Relaxed structures: R-3c Al2O3(0001) on P-3m1 CaZn2P2(0001)

3 cells of Al2O3(0001) on 4 of CaZn2P2(0001), with [1-100] along [11-20]; the film is strained by −2.6% and −2.6% in the plane and +1.4% along its normal. The learned potential PET-MAD placed the film on the substrate, for up to three pairs of terminations. DFT then relaxed up to 6 Å on each side of the interface, with the rest of the substrate held and the rest of the film rigid, and the same atoms of each slab alone.

The interface (48 Al, 16 Ca, 72 O, 32 P and 32 Zn atoms), relaxed in r2SCAN+rVV10:
200
Lattice="8.0074 0 0 -4.0037 6.9347 0 0 0 56" pbc="T T F"
Zn 2 1.157 6.531
Zn 6.004 1.157 6.531
Zn -0.002 4.624 6.531
Zn 4.002 4.624 6.531
P -0.003 2.312 6.888
P 4.001 2.312 6.888
P -2.005 5.779 6.888
P 1.999 5.779 6.888
Ca 4.003 0 8.8
Ca 8.007 0 8.8
Ca 2.001 3.467 8.8
Ca 6.005 3.467 8.8
P 2.002 1.155 10.57
P 6.005 1.155 10.57
P 0 4.622 10.57
P 4.003 4.622 10.57
Zn 0 2.312 11.267
Zn 4.004 2.312 11.267
Zn -2.002 5.779 11.267
Zn 2.002 5.779 11.267
Zn 2.002 1.156 13.075
Zn 6.006 1.156 13.075
Zn 0 4.623 13.075
Zn 4.004 4.623 13.075
P 0 2.312 13.779
P 4.004 2.312 13.779
P -2.002 5.779 13.779
P 2.002 5.779 13.779
Ca 0 0 15.566
Ca 4.004 0 15.566
Ca -2.002 3.467 15.566
Ca 2.002 3.467 15.566
P 2.002 1.156 17.352
P 6.006 1.156 17.352
P 0 4.623 17.352
P 4.004 4.623 17.352
Zn 0 2.312 18.057
Zn 4.004 2.312 18.057
Zn -2.002 5.779 18.057
Zn 2.002 5.779 18.057
Zn 2.002 1.156 19.865
Zn 6.006 1.156 19.865
Zn 0 4.623 19.865
Zn 4.004 4.623 19.865
P 0 2.312 20.57
P 4.004 2.312 20.57
P -2.002 5.779 20.57
P 2.002 5.779 20.57
Ca 0 0 22.356
Ca 4.004 0 22.356
Ca -2.002 3.467 22.356
Ca 2.002 3.467 22.356
P 2.002 1.156 24.143
P 6.006 1.156 24.143
P 0 4.623 24.143
P 4.004 4.623 24.143
Zn 0 2.312 24.847
Zn 4.004 2.312 24.847
Zn -2.002 5.779 24.847
Zn 2.002 5.779 24.847
Zn 2.002 1.156 26.655
Zn 6.006 1.156 26.655
Zn 0 4.623 26.655
Zn 4.004 4.623 26.655
P -0.004 2.296 27.357
P 4.008 2.311 27.361
P -2.006 5.789 27.356
P 2.02 5.778 27.355
Ca -1.991 3.513 29.111
Ca 1.954 3.453 29.101
Ca 0.035 6.905 29.103
Ca 4.005 6.931 29.266
P -0.001 4.636 30.858
P 2.108 0.95 31.022
P 6.124 1.351 31.024
P 3.759 4.626 31.024
Zn 3.999 2.305 31.255
Zn 0.926 2.727 31.973
Zn -2.118 4.753 31.989
Zn 1.181 6.381 31.987
Al 2.592 0.172 33.278
Al 6.559 2.151 33.281
Al 2.859 4.596 33.281
O 0.016 3.04 33.76
O -1.376 5.396 33.764
O 1.36 5.421 33.766
O 4.113 0.757 33.853
O 2.608 2.986 33.855
O 5.291 3.177 33.852
O 6.623 0.633 34.01
O 1.245 0.875 34.01
O 4.144 5.412 34.009
Al -0.001 4.618 34.707
Al 4.004 2.307 34.805
Al 4.004 6.93 34.891
Al 1.327 2.299 35.117
Al -2.671 4.63 35.118
Al 1.345 6.926 35.118
O -1.234 3.904 36.012
O 1.235 3.906 36.012
O -0.001 6.044 36.013
O 0.013 1.447 36.119
O 2.763 1.603 36.075
O 5.234 1.583 36.074
O 4.016 3.734 36.075
O -2.753 6.193 36.12
O 2.74 6.215 36.12
Al 2.673 -0.001 36.946
Al 6.667 2.308 36.945
Al 2.671 4.612 36.945
Al 4.004 2.306 37.398
Al 0 4.618 37.375
Al 4.004 6.929 37.428
O 1.435 0.707 38.265
O 3.903 0.708 38.266
O 6.674 0.881 38.265
O -0.101 3.02 38.266
O 5.438 3.018 38.265
O 2.67 3.193 38.265
O 1.435 5.33 38.265
O 3.903 5.331 38.266
O -1.334 5.505 38.265
Al 1.335 2.306 39.135
Al 5.338 4.618 39.135
Al 1.335 6.929 39.135
Al 6.673 2.306 39.585
Al 2.669 4.618 39.585
Al -1.334 6.929 39.585
O 5.338 1.42 40.455
O 0.1 1.593 40.454
O 2.57 1.595 40.454
O 1.334 3.732 40.455
O -1.434 3.906 40.454
O 4.104 3.904 40.454
O -2.67 6.043 40.455
O 0.1 6.216 40.454
O 2.57 6.218 40.454
Al 4.004 2.306 41.325
Al 0 4.618 41.325
Al 4.004 6.929 41.325
Al 1.335 2.306 41.773
Al 5.338 4.618 41.773
Al 1.335 6.929 41.773
O 1.234 0.708 42.644
O 6.773 0.707 42.644
O 4.005 0.881 42.644
O 2.769 3.018 42.644
O 5.237 3.02 42.644
O 0.001 3.193 42.644
O -1.234 5.33 42.644
O 1.234 5.331 42.644
O 4.005 5.505 42.644
Al 6.673 2.306 43.514
Al 2.669 4.618 43.514
Al -1.334 6.929 43.514
Al 4.004 2.306 43.963
Al 0 4.618 43.963
Al 4.004 6.929 43.963
O 2.669 1.42 44.833
O -0.099 1.595 44.832
O 5.439 1.593 44.832
O -1.335 3.732 44.833
O 1.435 3.904 44.832
O 3.904 3.906 44.832
O 2.669 6.043 44.833
O -2.569 6.216 44.832
O -0.099 6.218 44.832
Al 1.335 2.306 45.708
Al 5.338 4.618 45.708
Al 1.335 6.929 45.708
Al 6.674 2.306 46.14
Al 2.67 4.617 46.14
Al -1.334 6.929 46.14
O 4.089 0.721 47.032
O 6.593 0.714 47.032
O 1.331 0.86 47.032
O 0.085 3.032 47.032
O 2.589 3.025 47.032
O 5.335 3.171 47.032
O -1.415 5.337 47.032
O 4.089 5.344 47.032
O 1.331 5.483 47.032
Al 4.004 2.307 48.045
Al 0 4.618 48.045
Al 4.004 6.93 48.045
Al 1.335 2.306 48.29
Al 5.339 4.618 48.29
Al 1.335 6.929 48.29
O 0.076 1.447 49.217
O 5.223 1.514 49.219
O 2.708 1.647 49.218
O 1.219 3.825 49.219
O 4.08 3.759 49.217
O -1.296 3.958 49.218
O -2.785 6.137 49.219
O 0.076 6.07 49.217
O 2.708 6.27 49.218
Al 6.673 2.307 49.467
Al 2.669 4.618 49.467
Al -1.335 6.93 49.467

The strained slab of R-3c Al2O3(0001) alone (48 Al and 72 O atoms), relaxed in r2SCAN+rVV10:
120
Lattice="8.0074 0 0 -4.0037 6.9347 0 0 0 30.24" pbc="T T F"
Al 6.673 2.306 7.218
Al 2.669 4.617 7.218
Al -1.335 6.929 7.218
O 6.635 0.653 7.447
O 4.119 0.788 7.447
O 1.256 0.853 7.447
O 2.632 2.965 7.447
O 0.115 3.1 7.447
O 5.26 3.164 7.447
O -1.372 5.276 7.447
O 4.119 5.411 7.447
O 1.256 5.476 7.447
Al 4.004 2.306 8.374
Al 0 4.617 8.374
Al 4.004 6.929 8.374
Al 1.334 2.306 8.619
Al 5.338 4.617 8.619
Al 1.334 6.929 8.619
O 0.004 1.439 9.634
O 2.75 1.587 9.634
O 5.252 1.58 9.634
O 4.008 3.75 9.634
O -1.253 3.898 9.634
O 1.249 3.891 9.634
O 0.004 6.062 9.634
O -2.755 6.203 9.634
O 2.751 6.21 9.634
Al 6.673 2.305 10.529
Al 2.669 4.617 10.529
Al -1.335 6.929 10.529
Al 4.003 2.305 10.962
Al 0 4.617 10.962
Al 4.003 6.929 10.962
O 1.434 0.706 11.837
O 3.902 0.707 11.837
O 6.673 0.88 11.836
O -0.101 3.019 11.837
O 5.438 3.017 11.837
O 2.67 3.192 11.836
O 1.434 5.329 11.837
O 3.902 5.33 11.837
O -1.334 5.504 11.836
Al 1.334 2.305 12.706
Al 5.338 4.617 12.706
Al 1.334 6.929 12.706
Al 6.673 2.305 13.156
Al 2.669 4.617 13.156
Al -1.335 6.928 13.156
O 5.337 1.419 14.026
O 0.1 1.592 14.025
O 2.57 1.594 14.025
O 1.334 3.731 14.026
O -1.434 3.905 14.025
O 4.104 3.903 14.025
O -2.67 6.042 14.026
O 0.1 6.215 14.025
O 2.569 6.217 14.025
Al 4.004 2.305 14.897
Al 0 4.617 14.897
Al 4.004 6.928 14.897
Al 1.335 2.305 15.344
Al 5.338 4.617 15.344
Al 1.335 6.928 15.344
O 1.233 0.707 16.216
O 6.773 0.706 16.215
O 4.004 0.88 16.215
O 2.769 3.017 16.215
O 5.237 3.019 16.216
O 0 3.192 16.215
O -1.235 5.329 16.215
O 1.233 5.33 16.216
O 4.004 5.504 16.215
Al 6.673 2.305 17.085
Al 2.669 4.617 17.085
Al -1.335 6.929 17.085
Al 4.004 2.305 17.535
Al 0 4.617 17.535
Al 4.004 6.928 17.535
O 2.668 1.419 18.405
O -0.1 1.594 18.404
O 5.438 1.592 18.404
O -1.335 3.731 18.405
O 1.435 3.903 18.404
O 3.904 3.905 18.404
O 2.668 6.042 18.405
O -2.569 6.215 18.404
O -0.1 6.217 18.404
Al 1.335 2.305 19.279
Al 5.338 4.617 19.279
Al 1.335 6.928 19.279
Al 6.673 2.305 19.711
Al 2.669 4.616 19.711
Al -1.334 6.928 19.711
O 4.089 0.72 20.603
O 6.592 0.713 20.603
O 1.331 0.859 20.603
O 0.085 3.031 20.603
O 2.589 3.024 20.603
O 5.335 3.171 20.603
O -1.415 5.336 20.603
O 4.089 5.343 20.603
O 1.331 5.482 20.603
Al 4.004 2.306 21.616
Al 0 4.617 21.616
Al 4.004 6.929 21.616
Al 1.335 2.305 21.861
Al 5.338 4.617 21.861
Al 1.335 6.928 21.861
O 0.076 1.446 22.788
O 5.222 1.513 22.79
O 2.708 1.646 22.789
O 1.218 3.825 22.79
O 4.079 3.758 22.788
O -1.296 3.958 22.789
O -2.785 6.136 22.79
O 0.076 6.069 22.788
O 2.708 6.269 22.789
Al 6.672 2.306 23.039
Al 2.669 4.617 23.039
Al -1.335 6.929 23.039
